Relaxed surfaces of ScPtAs (F-43m)

Miller indices refer to the conventional cell with roughly a = 6.1 Å. A slab's termination, or an adsorbate's site, needn't be the most stable one. Unless it was free, the lattice is the bulk crystal's, which may come from another functional.

A (100) slab (10 As, 10 Pt and 10 Sc atoms), relaxed in r2SCAN:
30
Lattice="6.1312 0 0 0 6.1312 0 0 0 30.228" pbc="T T F"
Pt 1.533 4.598 8.064
As 3.142 0.076 8.95
As 6.055 2.989 8.95
Sc 5.962 0.169 9.023
Sc 3.235 2.897 9.023
Pt 1.533 1.533 10.554
Pt 4.598 4.598 10.556
Sc 0.005 3.069 12.045
Sc 3.061 6.127 12.045
As 6.126 0.005 12.054
As 3.071 3.061 12.054
Pt 4.598 1.533 13.578
Pt 1.533 4.598 13.583
Sc 0 0 15.114
As 3.066 0 15.114
Sc 3.066 3.066 15.114
As 6.13 3.066 15.114
Pt 1.533 1.533 16.645
Pt 4.598 4.598 16.65
Sc 3.061 0.004 18.183
Sc 0.005 3.062 18.183
As 3.071 3.071 18.174
As 6.126 6.126 18.174
Pt 4.598 1.533 19.672
Pt 1.533 4.598 19.674
Sc 3.235 3.234 21.205
Sc 5.962 5.962 21.205
As 6.055 3.142 21.278
As 3.142 6.055 21.278
Pt 1.533 1.533 22.164

A (100) slab (5 As, 5 Pt and 5 Sc atoms), relaxed in r2SCAN with the first 6 atoms held:
15
Lattice="4.3354 0 0 0 4.3354 0 0 0 28.6952" pbc="T T F"
Sc 0 0 12.048
As 2.168 2.168 12.048
Pt 0 2.168 13.581
As 0 0 15.114
Sc 2.168 2.168 15.114
Pt 2.168 0 16.647
Pt 0 2.168 7.727
As 0 0 8.855
Sc 2.168 2.168 9.051
Pt 2.168 0 10.555
Sc 0 0 18.186
As 2.168 2.168 18.166
Pt 0 2.168 19.68
Sc 2.168 2.168 21.196
As 0 0 21.269

A (111) slab (4 As, 4 Pt and 4 Sc atoms), relaxed in r2SCAN with the first 6 atoms held:
12
Lattice="4.3354 0 0 -2.1677 3.7546 0 0 0 27.2895" pbc="T T F"
As 2.168 1.252 10.99
Pt 0 0 11.875
Sc 0 2.503 12.76
As 0 0 14.53
Pt 0 2.503 15.415
Sc 2.168 1.252 16.3
As 0 2.503 7.713
Pt 2.168 1.252 8.354
Sc 0 0 9.193
As 0 2.503 18.072
Pt 2.168 1.252 18.975
Sc 0 0 19.767

A (110) slab (7 As, 7 Pt and 7 Sc atoms), relaxed in r2SCAN:
21
Lattice="4.3354 0 0 0 6.1312 0 0 0 27.9062" pbc="T T F"
As 0 3.108 7.375
Sc 0 6.091 7.483
Pt 2.168 1.509 7.617
Sc 2.168 3.074 9.597
As 2.168 6.094 9.597
Pt 0 4.641 9.655
Sc 0 0.017 11.797
Pt 2.168 1.531 11.784
As 0 3.065 11.785
Sc 2.168 3.059 13.953
Pt 0 4.599 13.953
As 2.168 6.123 13.953
Sc 0 0.017 16.11
Pt 2.168 1.531 16.122
As 0 3.065 16.121
Sc 2.168 3.074 18.309
Pt 0 4.641 18.252
As 2.168 6.094 18.309
Pt 2.168 1.509 20.289
Sc 0 6.091 20.423
As 0 3.108 20.531

A (331) slab (10 As, 10 Pt and 10 Sc atoms), relaxed in r2SCAN with the first 12 atoms held:
30
Lattice="4.3354 0 0 2.1677 9.4488 0 0 0 28.2626" pbc="T T F"
As 4.335 3.978 11.67
Pt 2.168 2.487 12.021
Sc 4.335 0.995 12.373
As 2.168 7.46 13.076
Pt 4.335 5.968 13.428
Sc 2.168 4.476 13.78
As 2.168 1.492 14.483
Pt 0 0 14.835
Sc 4.335 7.957 15.186
As 4.335 4.973 15.89
Pt 2.168 3.481 16.241
Sc 4.335 1.989 16.593
As 4.335 2.715 7.614
Pt 2.168 1.487 8.037
Sc 2.168 9.296 8.211
As 2.168 6.513 8.777
Pt 4.335 4.999 9.128
Sc 2.168 3.601 9.548
As 2.168 0.443 10.311
Pt 2.168 8.446 10.659
Sc 4.335 6.896 10.904
As 2.168 8.479 17.331
Pt 4.335 7.027 17.614
Sc 2.168 5.528 17.94
As 2.168 2.434 18.731
Pt 4.335 0.962 19.108
Sc 4.335 8.848 19.533
Pt 2.168 4.52 20.236
As 4.335 6.053 20.173
Sc 4.335 3.118 20.584
